Relaxed point defects in LiCuAl2S4 (P-4m2)

Each is one defect in a periodic cell, named by the atoms that it adds and removes. Nearby atoms may have rearranged, and its site needn't be the most stable one. Unless it was free, the lattice is the bulk crystal's, which may come from another functional.

P in place of one S atom (Al32Cu16Li16PS63, charge -1), relaxed in r2SCAN:
128
Lattice="-14.8074 0 0 0 -14.8074 0 -7.4037 -7.4037 11.0496" pbc="T T T"
Li -14.808 -14.799 0.011
Li -11.104 -14.803 0.01
Li -7.404 -14.806 0.003
Li -3.705 -14.803 0.009
Li -14.808 -11.109 0.01
Li -11.104 -11.105 0.01
Li -7.404 -11.102 0.003
Li -3.705 -11.105 0.009
Li -14.807 -7.401 0.004
Li -11.112 -7.399 0.001
Li -3.695 -7.399 0
Li -14.807 -3.7 0.003
Li -11.112 -3.7 0.001
Li -3.696 -3.702 0
S -14.811 -9.249 1.537
S -11.102 -9.245 1.538
S -7.407 -9.248 1.543
S -3.711 -9.246 1.536
S -14.81 -5.552 1.543
S -11.109 -5.551 1.544
S -7.407 -5.552 1.54
S -3.705 -5.552 1.544
S -14.812 -1.855 1.536
S -11.104 -1.858 1.54
S -7.408 -1.855 1.544
S -3.713 -1.859 1.536
S -14.811 -12.955 1.561
S -11.114 -12.955 1.557
S -7.407 -12.956 1.551
S -3.7 -12.955 1.557
Al -16.666 -16.655 2.851
Al -12.956 -16.654 2.853
Al -9.257 -16.655 2.856
Al -5.556 -16.656 2.854
Al -16.656 -12.953 2.891
Al -12.964 -12.954 2.89
Al -9.26 -12.955 2.863
Al -5.552 -12.954 2.863
Al -16.665 -9.255 2.852
Al -12.954 -9.254 2.852
Al -9.255 -9.252 2.854
Al -5.555 -9.252 2.853
Al -16.661 -5.551 2.859
Al -12.957 -5.551 2.859
Al -5.557 -5.55 2.854
Al -9.254 -5.55 2.854
S -16.657 -14.829 4.17
S -12.959 -14.827 4.17
S -9.26 -14.808 4.178
S -5.549 -14.809 4.177
S -16.655 -11.08 4.173
S -12.958 -11.08 4.172
S -9.259 -11.099 4.176
S -5.547 -11.099 4.176
S -16.66 -7.399 4.177
S -12.955 -7.398 4.178
S -9.256 -7.4 4.178
S -5.551 -7.4 4.178
S -16.66 -3.703 4.177
S -12.956 -3.703 4.178
S -9.257 -3.7 4.179
S -5.552 -3.7 4.178
Cu -18.51 -18.507 5.533
Cu -11.107 -18.506 5.533
Cu -18.503 -14.797 5.535
Cu -11.115 -14.797 5.534
Cu -7.404 -14.81 5.523
Cu -18.502 -11.122 5.534
Cu -11.113 -11.121 5.534
Cu -7.403 -11.108 5.522
Cu -18.509 -7.412 5.533
Cu -14.808 -7.395 5.523
Cu -11.106 -7.412 5.533
Cu -7.404 -7.407 5.527
Cu -14.809 -3.717 5.523
Cu -7.404 -3.704 5.527
Cu -14.815 -14.81 5.564
Cu -14.804 -11.109 5.569
P -14.807 -12.96 6.786
S -18.508 -16.655 6.883
S -14.806 -16.695 6.889
S -11.104 -16.654 6.883
S -7.402 -16.659 6.878
S -18.531 -12.958 6.9
S -11.081 -12.958 6.898
S -7.401 -12.957 6.872
S -18.507 -9.26 6.883
S -11.103 -9.261 6.884
S -7.401 -9.256 6.878
S -14.805 -9.221 6.889
S -18.508 -5.554 6.879
S -14.807 -5.555 6.884
S -11.104 -5.554 6.879
S -7.402 -5.555 6.879
Al -9.258 -16.656 8.2
Al -5.548 -16.656 8.2
Al -16.649 -16.64 8.212
Al -12.965 -16.64 8.212
Al -16.595 -12.959 8.168
Al -13.018 -12.96 8.166
Al -9.252 -12.959 8.193
Al -5.553 -12.959 8.194
Al -16.648 -9.276 8.213
Al -12.964 -9.277 8.213
Al -9.257 -9.261 8.2
Al -5.547 -9.261 8.2
Al -16.655 -5.554 8.204
Al -12.959 -5.554 8.203
Al -9.256 -5.554 8.199
Al -5.549 -5.555 8.199
S -20.361 -18.514 9.514
S -16.664 -18.516 9.516
S -12.955 -18.517 9.515
S -9.256 -18.514 9.514
S -20.37 -14.812 9.517
S -16.688 -14.822 9.536
S -12.93 -14.823 9.537
S -9.246 -14.812 9.516
S -20.369 -11.107 9.516
S -16.687 -11.097 9.535
S -12.931 -11.097 9.536
S -9.247 -11.107 9.516
S -20.361 -7.404 9.514
S -16.664 -7.402 9.516
S -12.954 -7.401 9.516
S -9.255 -7.404 9.514
Li -14.808 -14.806 11.029
Li -14.808 -11.102 11.029
